Relaxed structures: Fd-3m ZnAl2O4(111) on Pnma NdBO3(011)

2 cells of ZnAl2O4(111) on 1 of NdBO3(011), with [1-10] along [100]; the film is strained by −0.1% and −3.6% in the plane and +1.1% along its normal. The learned potential PET-MAD placed the film on the substrate, for up to three pairs of terminations. DFT then relaxed up to 6 Å on each side of the interface, with the rest of the substrate held and the rest of the film rigid, and the same atoms of each slab alone.

The interface (32 Al, 20 B, 20 Nd, 124 O and 16 Zn atoms), relaxed in r2SCAN+rVV10:
212
Lattice="5.6952 0 0 0 9.5193 0 0 0 53.76" pbc="T T F"
O 0.694 4.676 7.013
O 2.148 9.434 7.013
Nd 1.452 2.323 7.144
Nd 1.401 7.08 7.144
O 5.188 1.205 7.719
O 3.358 5.965 7.719
O 3.361 3.519 7.755
O 5.182 8.278 7.753
B 3.351 4.753 8.342
B 5.192 9.512 8.341
B 0.542 4.682 8.367
B 2.301 9.441 8.366
O 2.304 1.113 9.062
O 0.593 3.514 9.101
O 0.544 5.872 9.063
O 2.254 8.274 9.102
O 5.141 0.011 9.744
O 3.403 4.771 9.745
Nd 4.255 2.391 9.869
Nd 4.289 7.153 9.868
Nd 1.364 0.102 11.308
Nd 1.485 4.861 11.309
O 2.33 2.445 11.478
O 0.518 7.204 11.478
O 5.119 3.803 12.025
O 3.424 8.563 12.025
O 5.191 1.429 12.112
O 3.352 6.188 12.112
B 5.215 2.646 12.747
B 3.328 7.406 12.747
B 2.367 2.475 12.854
B 0.48 7.234 12.854
O 2.343 3.693 13.489
O 0.504 8.452 13.489
O 2.271 1.318 13.576
O 0.577 6.078 13.576
O 5.191 2.682 14.12
O 3.352 7.441 14.12
Nd 4.316 0.266 14.233
Nd 4.227 5.025 14.233
Nd 1.379 2.764 15.644
Nd 1.469 7.524 15.644
O 0.504 0.348 15.757
O 2.343 5.108 15.757
O 3.424 1.712 16.301
O 5.119 6.471 16.301
O 5.191 4.097 16.388
O 3.352 8.856 16.388
B 3.328 0.555 17.023
B 5.215 5.314 17.023
B 0.48 0.383 17.13
B 2.367 5.143 17.13
O 0.504 1.601 17.765
O 2.343 6.361 17.765
O 2.271 3.986 17.852
O 0.577 8.746 17.852
O 3.352 0.59 18.396
O 5.191 5.35 18.396
Nd 4.316 2.934 18.508
Nd 4.227 7.693 18.508
Nd 1.469 0.673 19.919
Nd 1.379 5.432 19.919
O 0.504 3.016 20.032
O 2.343 7.776 20.032
O 3.424 4.38 20.576
O 5.119 9.139 20.576
O 3.352 2.005 20.663
O 5.191 6.765 20.663
B 3.328 3.223 21.298
B 5.215 7.983 21.298
B 0.48 3.051 21.405
B 2.367 7.811 21.405
O 0.504 4.269 22.04
O 2.343 9.029 22.04
O 0.62 1.885 22.093
O 2.243 6.64 22.102
O 3.317 3.288 22.678
O 5.215 8 22.67
Nd 4.257 0.831 22.771
Nd 4.346 5.614 22.762
Nd 1.453 3.337 24.228
Nd 1.438 8.016 24.177
O 2.504 0.688 24.407
O 5.107 2.268 24.573
O 3.41 6.82 24.583
O 0.369 5.637 24.663
O 5.428 9.456 24.974
B 5.195 1.226 25.439
O 2.979 4.669 25.523
B 3.279 5.992 25.654
B 2.324 0.863 25.762
B 0.338 5.679 26.058
O 1.99 2.103 26.205
O 2.424 9.295 26.609
O 0.831 6.853 26.698
O 4.9 1.351 26.751
O 5.597 4.641 26.81
O 3.45 6.565 26.907
Nd 4.714 8.661 27.275
Nd 3.699 3.158 27.374
Al 2.149 6.577 28.119
Zn 2.125 0.298 28.582
Zn 5.17 5.081 28.759
O 2.281 7.97 29.224
O 0.618 0.961 29.338
O 3.749 0.968 29.26
O 2.26 3.317 29.349
O 1.044 5.828 29.32
O 3.477 5.764 29.296
O 5.007 3.287 29.365
O 5.106 8.025 29.424
Al 0.77 2.522 30.265
Al 5.06 0.179 30.378
Al 3.641 2.489 30.399
Al 2.261 4.867 30.426
Al 3.675 7.276 30.429
Al 0.824 7.313 30.464
O 5.053 1.747 31.352
O 2.248 6.523 31.366
O 2.206 1.884 31.474
O 0.973 4.023 31.476
O 3.47 4.017 31.544
O 5.089 6.614 31.496
O 0.63 8.781 31.54
O 3.821 8.775 31.51
Zn 2.228 0.123 32.193
Zn 5.082 4.816 32.204
Al 2.205 3.271 32.738
Al 5.066 8.049 32.759
Zn 5.063 1.717 33.28
Zn 2.217 6.472 33.31
O 3.477 2.548 33.982
O 0.95 2.558 33.977
O 2.205 4.695 33.992
O 0.63 7.307 33.982
O 3.798 7.317 33.977
O 5.053 9.454 33.992
O 2.207 0.081 34.131
O 5.054 4.84 34.131
Al 2.21 1.681 35.096
Al 0.786 4.061 35.095
Al 3.634 4.062 35.096
Al 5.058 6.44 35.096
Al 0.786 8.821 35.096
Al 3.634 8.82 35.095
O 2.213 3.282 36.059
O 5.061 8.042 36.059
O 0.944 0.815 36.212
O 3.469 0.804 36.214
O 5.064 3.427 36.199
O 0.621 5.564 36.214
O 3.792 5.574 36.212
O 2.216 8.186 36.199
Zn 5.053 1.651 36.9
Zn 2.206 6.41 36.9
Al 2.211 0.094 37.448
Al 5.059 4.853 37.448
Zn 2.214 3.298 37.994
Zn 5.062 8.057 37.994
O 2.205 1.522 38.695
O 0.63 4.134 38.685
O 3.798 4.144 38.681
O 5.053 6.281 38.695
O 0.95 8.904 38.681
O 3.477 8.894 38.685
O 5.054 1.667 38.834
O 2.207 6.427 38.834
Al 0.786 0.887 39.798
Al 3.634 0.889 39.8
Al 5.058 3.267 39.799
Al 0.786 5.648 39.8
Al 3.634 5.647 39.798
Al 2.21 8.027 39.799
O 2.213 0.109 40.763
O 5.061 4.869 40.763
O 5.064 0.254 40.902
O 0.621 2.39 40.917
O 3.792 2.401 40.915
O 2.216 5.013 40.902
O 0.944 7.161 40.915
O 3.469 7.15 40.917
Zn 2.204 3.236 41.656
Zn 5.052 7.999 41.652
Al 5.055 1.681 42.164
Al 2.207 6.402 42.153
Zn 2.206 0.141 42.68
Zn 5.053 4.81 42.708
O 0.938 5.701 43.349
O 0.612 0.896 43.353
O 3.803 0.894 43.35
O 5.054 3.054 43.393
O 3.474 5.7 43.351
O 2.207 7.875 43.41
O 2.207 3.217 43.544
O 5.053 7.961 43.649
Al 5.054 0.131 44.461
Al 0.843 7.125 44.488
Al 3.569 7.125 44.489
Al 0.786 2.438 44.595
Al 3.628 2.439 44.595
Al 2.207 4.773 44.627
O 5.054 1.605 45.463
O 2.207 1.724 45.473
O 2.205 6.429 45.461
O 0.93 3.952 45.565
O 3.482 3.951 45.568
O 5.053 6.47 45.707
O 0.635 8.655 45.752
O 3.777 8.656 45.755
Zn 2.204 0.065 46.036
Zn 5.053 4.586 46.078
Al 5.054 7.913 46.634

The strained slab of Fd-3m ZnAl2O4(111) alone (32 Al, 64 O and 16 Zn atoms), relaxed in r2SCAN+rVV10:
112
Lattice="5.6952 0 0 0 9.5193 0 0 0 32" pbc="T T F"
Al 2.224 6.532 6.889
Zn 2.225 0.364 7.353
Zn 5.072 4.823 7.378
O 0.926 5.787 7.67
O 3.523 5.787 7.67
O 2.225 7.993 7.729
O 0.653 0.965 7.879
O 3.797 0.966 7.878
O 5.072 3.178 7.951
O 2.225 3.324 7.968
O 5.073 8.015 7.977
Al 5.072 0.149 8.84
Al 0.794 2.486 8.859
Al 3.655 2.486 8.859
Al 2.225 4.778 9.003
Al 0.73 7.32 8.97
Al 3.719 7.32 8.969
O 2.225 6.478 9.77
O 5.072 1.706 9.905
O 2.225 1.872 10.044
O 5.072 6.568 10.03
O 0.968 4.024 10.084
O 3.481 4.024 10.086
O 0.643 8.744 10.091
O 3.805 8.745 10.088
Zn 2.225 0.119 10.754
Zn 5.073 4.785 10.783
Al 2.224 3.241 11.299
Al 5.072 8.046 11.311
Zn 5.073 1.695 11.81
Zn 2.225 6.451 11.82
O 0.961 2.538 12.53
O 3.488 2.528 12.534
O 2.216 4.675 12.544
O 0.64 7.287 12.534
O 3.808 7.298 12.53
O 5.063 9.435 12.544
O 2.217 0.061 12.684
O 5.065 4.821 12.684
Al 2.22 1.661 13.649
Al 0.797 4.041 13.648
Al 3.644 4.042 13.649
Al 5.068 6.421 13.649
Al 0.797 8.802 13.649
Al 3.644 8.8 13.648
O 2.223 3.263 14.612
O 5.071 8.022 14.612
O 0.955 0.795 14.764
O 3.479 0.784 14.766
O 5.074 3.407 14.752
O 0.632 5.544 14.766
O 3.802 5.554 14.764
O 2.227 8.166 14.752
Zn 5.064 1.631 15.453
Zn 2.216 6.391 15.453
Al 2.221 0.074 16
Al 5.069 4.834 16
Zn 2.225 3.278 16.546
Zn 5.072 8.038 16.546
O 2.216 1.502 17.247
O 0.64 4.114 17.238
O 3.808 4.125 17.233
O 5.063 6.261 17.247
O 0.961 8.884 17.233
O 3.488 8.874 17.238
O 5.065 1.647 17.387
O 2.217 6.407 17.387
Al 0.797 0.868 18.351
Al 3.644 0.869 18.352
Al 5.068 3.248 18.352
Al 0.797 5.629 18.352
Al 3.644 5.627 18.351
Al 2.22 8.007 18.352
O 2.223 0.089 19.315
O 5.071 4.849 19.315
O 5.074 0.234 19.455
O 0.632 2.371 19.47
O 3.802 2.381 19.467
O 2.227 4.993 19.455
O 0.955 7.141 19.467
O 3.479 7.13 19.47
Zn 2.215 3.216 20.209
Zn 5.062 7.979 20.204
Al 5.066 1.662 20.716
Al 2.218 6.383 20.706
Zn 2.217 0.121 21.233
Zn 5.064 4.79 21.261
O 0.622 0.876 21.905
O 3.814 0.874 21.903
O 5.065 3.035 21.945
O 0.949 5.681 21.902
O 3.485 5.681 21.904
O 2.217 7.855 21.963
O 2.218 3.197 22.097
O 5.064 7.941 22.202
Al 5.065 0.111 23.013
Al 0.853 7.105 23.04
Al 3.579 7.105 23.041
Al 0.796 2.419 23.148
Al 3.638 2.419 23.148
Al 2.218 4.753 23.18
O 5.064 1.585 24.016
O 2.218 1.705 24.025
O 2.215 6.409 24.014
O 0.94 3.932 24.118
O 3.493 3.931 24.12
O 5.064 6.45 24.26
O 0.645 8.635 24.304
O 3.788 8.636 24.307
Zn 2.215 0.046 24.589
Zn 5.064 4.566 24.631
Al 5.065 7.894 25.187
